Relaxed crystal structures

Ni3PdSi4 (Pm), relaxed in r2SCAN:
{"group": "Pm", "cell": {"a": 5.257, "b": 3.356, "c": 5.735, "beta": 89.73}, "sites": [["Pd", "1a", 0.005, 0, 0.312], ["Ni", "1a", 0.5049, 0, 0.1852], ["Ni", "1b", 0.9964, 0.5, 0.6955], ["Ni", "1b", 0.4893, 0.5, 0.8087], ["Si", "1a", 0.1866, 0, 0.9082], ["Si", "1a", 0.673, 0, 0.591], ["Si", "1b", 0.8088, 0.5, 0.0644], ["Si", "1b", 0.3368, 0.5, 0.4271]]}

Ni3CuSi4 (Pm), relaxed in r2SCAN:
{"group": "Pm", "cell": {"a": 5.123, "b": 3.398, "c": 5.629, "beta": 89.66}, "sites": [["Cu", "1a", 0.005, 0, 0.312], ["Ni", "1a", 0.5005, 0, 0.1905], ["Ni", "1b", 0.9885, 0.5, 0.6875], ["Ni", "1b", 0.4838, 0.5, 0.8105], ["Si", "1a", 0.1759, 0, 0.9096], ["Si", "1a", 0.6702, 0, 0.5904], ["Si", "1b", 0.8105, 0.5, 0.0727], ["Si", "1b", 0.3299, 0.5, 0.4207]]}

ReRu3Si4 (Im-3m), relaxed in r2SCAN:
{"group": "Im-3m", "cell": {"a": 5.849}, "sites": [["Re", "2a", 0, 0, 0], ["Ru", "6b", 0, 0.5, 0.5], ["Si", "8c", 0.25, 0.25, 0.25]]}

RuOs3Si4 (Im-3m), relaxed in r2SCAN:
{"group": "Im-3m", "cell": {"a": 5.861}, "sites": [["Ru", "2a", 0, 0, 0], ["Os", "6b", 0, 0.5, 0.5], ["Si", "8c", 0.25, 0.25, 0.25]]}

FeRu3Si4 (R-3m), relaxed in r2SCAN:
{"group": "R-3m", "cell": {"a": 4.061, "c": 19.995}, "sites": [["Fe", "3a", 0, 0, 0], ["Ru", "3b", 0, 0, 0.5], ["Ru", "6c", 0, 0, 0.2517], ["Si", "6c", 0, 0, 0.1214], ["Si", "6c", 0, 0, 0.3725]]}

Ru3OsSi4 (Im-3m), relaxed in PBEsol:
{"group": "Im-3m", "cell": {"a": 5.832}, "sites": [["Os", "2a", 0, 0, 0], ["Ru", "6b", 0, 0.5, 0.5], ["Si", "8c", 0.25, 0.25, 0.25]]}

Ru3OsSi4 (R3), relaxed in r2SCAN:
{"group": "R3", "cell": {"a": 6.679, "c": 8.152}, "sites": [["Ru", "9b", 0.0041, 0.7522, 0], ["Os", "3a", 0, 0, 0.5043], ["Si", "3a", 0, 0, 0.2116], ["Si", "9b", 0.1092, 0.3931, 0.4307]]}

Ru3OsSi4 (R-3m), relaxed in r2SCAN:
{"group": "R-3m", "cell": {"a": 4.13, "c": 20.223}, "sites": [["Os", "3a", 0, 0, 0], ["Ru", "3b", 0, 0, 0.5], ["Ru", "6c", 0, 0, 0.2495], ["Si", "6c", 0, 0, 0.1253], ["Si", "6c", 0, 0, 0.3754]]}
